Relaxed surfaces of Ga5As3Se3 (Pmm2)

Miller indices refer to the conventional cell with roughly a = 4.0 Å, b = 11.8 Å, c = 5.7 Å. A slab's termination, or an adsorbate's site, needn't be the most stable one. Unless it was free, the lattice is the bulk crystal's, which may come from another functional.

A (100) slab (9 As, 15 Ga and 9 Se atoms), relaxed in r2SCAN with the first 11 atoms held:
33
Lattice="5.6582 0 0 0 11.8286 0 0 0 23.8171" pbc="T T F"
Ga 0 0 10.921
As 1.378 2.027 10.921
Ga 5.614 4.033 10.921
Se 1.351 5.914 10.921
Ga 5.614 7.796 10.921
As 1.378 9.802 10.921
As 4.225 0 12.896
Ga 2.811 1.995 12.896
Se 4.104 4.059 12.896
Se 4.104 7.769 12.896
Ga 2.811 9.834 12.896
Se 0.974 5.914 6.377
As 1.545 2.025 6.709
As 1.545 9.804 6.709
Ga 0.365 0 7.364
Ga 0.237 3.929 7.399
Ga 0.237 7.9 7.399
As 4.193 0 8.921
Ga 2.747 1.987 8.882
Se 4.072 4.091 8.948
Se 4.072 7.737 8.948
Ga 2.747 9.841 8.882
As 1.349 2.029 14.859
Se 1.377 5.914 14.911
As 1.349 9.8 14.859
Ga 5.642 0 14.956
Ga 5.591 4.075 14.972
Ga 5.591 7.754 14.972
Ga 3.224 1.932 16.39
Ga 3.224 9.897 16.39
Se 4.171 3.993 16.867
Se 4.171 7.836 16.867
As 4.424 0 17.118

A (110) slab (18 As, 30 Ga and 18 Se atoms), relaxed in r2SCAN with the first 24 atoms held:
66
Lattice="5.6582 0 0 0 24.9419 0 0 0 25.1821" pbc="T T F"
Ga 0 11.219 10.717
Ga 0 23.69 10.717
Se 4.104 6.743 11.305
Se 4.104 19.214 11.305
As 1.378 0.671 11.359
As 1.378 13.142 11.359
Ga 5.614 2.573 11.995
Ga 2.811 8.701 11.959
Ga 5.614 15.044 11.995
Ga 2.811 21.172 11.959
Se 1.351 4.358 12.591
As 4.225 10.594 12.591
Se 1.351 16.829 12.591
As 4.225 23.064 12.591
Ga 2.811 0.015 13.223
Ga 5.614 6.143 13.187
Ga 2.811 12.486 13.223
Ga 5.614 18.614 13.187
As 1.378 8.045 13.823
As 1.378 20.516 13.823
Se 4.104 1.973 13.877
Se 4.104 14.444 13.877
Ga 0 9.968 14.465
Ga 0 22.439 14.465
As 1.646 1.85 7.398
Se 4.347 8.202 7.465
Se 3.958 20.683 7.452
Ga 0.918 24.416 7.62
As 0.634 13.789 7.653
Ga 2.688 22.554 8.245
Se 0.951 18.016 8.303
Se 1.249 5.606 8.426
Ga 3.355 10.012 8.47
Ga 0.337 3.469 8.602
Ga 5.617 15.96 8.63
As 4.453 12.268 8.79
As 4.332 24.324 8.787
Ga 5.361 19.935 9.251
Ga 2.904 1.271 9.42
Ga 5.6 7.375 9.355
Ga 2.564 13.766 9.373
As 1.463 9.365 9.979
As 1.314 21.708 10.097
Se 4.137 3.275 10.162
Se 3.84 15.749 10.228
Se 4.137 5.441 15.02
Se 3.84 17.909 14.954
As 1.314 11.95 15.085
As 1.463 24.293 15.203
Ga 5.6 1.341 15.828
Ga 2.904 7.445 15.762
Ga 2.564 19.892 15.809
Ga 5.361 13.723 15.931
As 4.332 9.334 16.395
As 4.453 21.39 16.392
Ga 0.337 5.247 16.58
Ga 5.617 17.698 16.552
Ga 3.355 23.646 16.713
Se 1.249 3.11 16.756
Ga 2.688 11.104 16.937
Se 0.951 15.642 16.879
As 0.634 19.869 17.529
Ga 0.918 9.242 17.562
Se 4.347 0.514 17.717
Se 3.958 12.975 17.73
As 1.646 6.866 17.784

A (010) slab (6 As, 10 Ga and 6 Se atoms), relaxed in r2SCAN with the first 8 atoms held:
22
Lattice="5.6582 0 0 0 7.9017 0 0 0 23.9135" pbc="T T F"
As 1.378 0 10.858
Ga 2.811 1.975 10.889
As 1.378 3.951 10.858
Ga 2.811 5.926 10.889
Ga 0 0 12.884
As 4.225 1.975 12.884
Ga 0 3.951 12.884
As 4.225 5.926 12.884
Se 1.096 0.778 6.854
Se 1.116 3.181 6.875
Ga 5.616 0.13 8.85
Se 3.997 1.973 8.841
Se 4.213 5.928 8.755
Ga 5.603 3.822 8.852
Ga 2.781 1.871 14.869
As 1.431 3.949 14.882
Ga 2.772 6.029 14.866
As 1.263 0.002 15.002
Ga 5.205 3.95 16.358
Se 4.075 1.981 16.963
Se 4.077 5.923 16.954
Ga 0.336 0 17.529

A (132) slab (18 As, 30 Ga and 18 Se atoms), relaxed in r2SCAN with the first 22 atoms held:
66
Lattice="9.7187 0 0 -0.082 13.6943 0 0 0 24.0447" pbc="T T F"
Se 3.914 9.086 10.944
Ga 6.398 9.07 11.024
As 0.721 11.379 11.047
Ga 0 0 11.101
As 7.278 0.008 11.087
As 4.015 2.345 11.103
Ga 6.455 2.31 11.099
Se 0.701 4.722 11.061
Ga 3.186 4.661 11.114
Se 7.211 6.873 11.056
Ga 3.16 11.399 11.075
Se 0.701 7.927 12.93
Se 7.208 3.563 13.048
Se 3.999 5.714 13.043
Ga 3.186 7.911 13.011
As 7.227 10.22 13.034
As 0.803 1.186 13.09
Ga 3.242 1.151 13.086
Ga 9.693 3.502 13.101
Ga -0.052 10.24 13.062
As 3.984 12.543 13.074
Ga 6.425 12.535 13.087
Se 4.172 10.049 5.785
As 7.013 13.601 6.835
As 3.922 2.196 6.864
As 0.645 4.537 6.926
Se 7.135 6.831 7.013
Se 0.554 11.458 7.005
Ga 3.066 11.273 7.182
Ga 6.222 2.047 7.567
Ga 2.946 4.279 7.575
Ga 9.272 13.557 7.569
Ga 9.388 6.644 7.657
Se 0.979 8.169 8.811
Se 7.084 10.214 8.928
Ga 3.275 1.19 9.026
Ga 9.68 3.512 9.029
Ga 9.538 10.21 9.044
Ga 6.39 12.575 9.012
As 0.817 1.221 9.141
Se 3.894 5.901 9.078
Ga 6.4 5.893 9.061
As 3.932 12.546 9.078
As 7.234 3.552 9.159
Se 7.224 6.819 14.789
As 4.028 9.089 14.978
Ga 0.089 0.045 15.137
As 7.356 0.034 15.098
Ga 6.505 2.326 15.069
Se 4.02 2.392 15.065
Se 0.722 4.516 15.091
Ga 0.041 6.759 15.057
Ga 6.477 9.129 15.113
As 0.773 11.401 15.061
Ga 3.221 11.397 15.126
Ga 6.173 5.551 16.514
Ga 3.157 0.685 16.565
Ga 9.478 9.865 16.614
Ga 6.269 12.178 16.641
Ga 2.987 7.722 16.651
Se 0.927 1.116 17.093
Se 7.065 3.476 17.067
As 0.659 7.724 17.254
As 7.17 10.041 17.293
As 3.968 12.314 17.321
Se 4.254 6.073 17.723

A (100) slab (18 As, 30 Ga and 18 Se atoms), relaxed in r2SCAN with the first 32 atoms held:
66
Lattice="11.3164 0 0 0 11.8286 0 0 0 25.7926" pbc="T T F"
As 4.225 0 10.921
As 9.883 0 10.921
Ga 2.811 1.995 10.921
Ga 8.469 1.995 10.921
Se 4.104 4.059 10.921
Se 9.762 4.059 10.921
Se 4.104 7.769 10.921
Se 9.762 7.769 10.921
Ga 2.811 9.834 10.921
Ga 8.469 9.834 10.921
Ga 0 0 12.896
Ga 5.659 0 12.896
As 1.378 2.027 12.896
As 7.037 2.027 12.896
Ga 5.614 4.033 12.896
Ga 11.272 4.033 12.896
Se 1.351 5.914 12.896
Se 7.01 5.914 12.896
Ga 5.614 7.796 12.896
Ga 11.272 7.796 12.896
As 1.378 9.802 12.896
As 7.037 9.802 12.896
As 4.225 0 14.872
As 9.883 0 14.872
Ga 2.811 1.995 14.872
Ga 8.469 1.995 14.872
Se 4.104 4.059 14.872
Se 9.762 4.059 14.872
Se 4.104 7.769 14.872
Se 9.762 7.769 14.872
Ga 2.811 9.834 14.872
Ga 8.469 9.834 14.872
As 10.319 0 6.744
Se 9.865 4.086 7.095
Se 9.865 7.743 7.095
Ga 9.146 1.944 7.354
Ga 9.146 9.885 7.354
Se 6.754 5.914 8.296
As 1.638 2.018 8.798
As 7.097 2.014 8.784
As 1.638 9.811 8.798
As 7.097 9.814 8.784
Ga 0.258 0 8.99
Ga 0.128 3.932 8.958
Se 1.426 5.914 8.963
Ga 0.128 7.896 8.958
Ga 5.93 0 9.312
Ga 5.862 4.034 9.325
Ga 5.862 7.795 9.325
Ga 0.272 0 16.481
Ga 0.204 4.034 16.468
Ga 0.204 7.795 16.468
Ga 5.916 0 16.802
Ga 5.786 3.932 16.835
Se 7.084 5.914 16.829
Ga 5.786 7.896 16.835
As 1.439 2.014 17.008
As 7.296 2.018 16.995
As 1.439 9.814 17.008
As 7.296 9.811 16.995
Se 1.096 5.914 17.497
Ga 3.488 1.944 18.438
Ga 3.488 9.885 18.438
Se 4.207 4.086 18.698
Se 4.207 7.743 18.698
As 4.661 0 19.049

A (130) slab (24 As, 40 Ga and 24 Se atoms), relaxed in r2SCAN with the first 34 atoms held:
88
Lattice="11.3164 0 0 0 16.7451 0 0 0 25.2306" pbc="T T F"
Se 4.104 9.683 11.137
Se 9.762 9.683 11.137
Se 1.351 6.974 11.22
Se 7.01 6.974 11.22
As 1.378 12.517 11.181
As 7.037 12.517 11.181
As 4.225 15.347 11.22
As 9.883 15.347 11.22
As 1.378 1.432 11.259
As 7.037 1.432 11.259
Se 4.104 4.266 11.302
Se 9.762 4.266 11.302
Ga 2.811 0.011 12.632
Ga 8.469 0.011 12.632
Ga 5.614 8.303 12.552
Ga 11.272 8.303 12.552
Ga 2.811 11.141 12.599
Ga 8.469 11.141 12.599
Ga 0 13.949 12.615
Ga 5.659 13.949 12.615
Ga 5.614 2.849 12.679
Ga 11.272 2.849 12.679
Se 4.104 6.886 13.928
Se 9.762 6.886 13.928
Se 1.351 4.178 14.011
Se 7.01 4.178 14.011
As 1.378 9.72 13.972
As 7.037 9.72 13.972
As 4.225 12.55 14.011
As 9.883 12.55 14.011
As 1.378 15.38 14.05
As 7.037 15.38 14.05
Se 4.104 1.469 14.093
Se 9.762 1.469 14.093
Se 3.505 5.134 7.684
Ga 5.143 3.301 7.883
Ga 8.474 0.082 8.122
As 1.501 3.864 8.235
Se 6.763 9.871 8.221
Ga 0.062 13.961 8.226
As 6.856 15.184 8.19
As 1.623 15.61 8.226
As 4.105 1.202 8.271
As 10.098 1.688 8.28
As 7.22 4.421 8.26
Se 10.191 6.696 8.289
Se 1.385 9.975 8.308
Se 4.176 12.635 8.316
Se 9.699 12.397 8.404
Ga 5.773 7.854 8.893
Ga 0.509 8.024 9.136
Ga 5.492 11.227 9.708
Ga 5.632 0.035 9.757
Ga 11.296 0.069 9.779
Ga 2.865 2.657 9.809
Ga 8.411 2.863 9.759
Ga 0.102 5.204 9.754
Ga 5.606 5.512 9.762
Ga 2.845 13.952 9.751
Ga 8.298 14.071 9.835
Ga 11.305 11.072 9.868
Ga 5.647 0.08 15.363
Ga 8.523 8.495 15.422
Ga 2.64 13.827 15.396
Ga 11.264 5.64 15.468
Ga 5.76 5.948 15.476
Ga 2.753 8.289 15.472
Ga 5.638 11.083 15.451
Ga 11.29 11.117 15.474
Ga 8.503 13.945 15.48
Ga 11.15 16.67 15.522
Ga 6.167 3.128 16.095
Ga 0.115 3.298 16.338
Se 4.04 15.501 16.827
Se 7.043 1.177 16.922
Se 4.533 4.457 16.941
Se 9.835 15.263 16.915
Se 1.105 1.281 17.01
As 1.562 6.732 16.971
As 7.159 7.288 16.996
As 4.44 9.464 16.951
As 9.764 9.95 16.959
As 7.282 12.287 17.004
As 1.198 12.714 17.041
Ga 5.72 13.937 17.005
Ga 2.816 11.07 17.108
Ga 10.802 7.851 17.347
Se 9.163 6.018 17.546
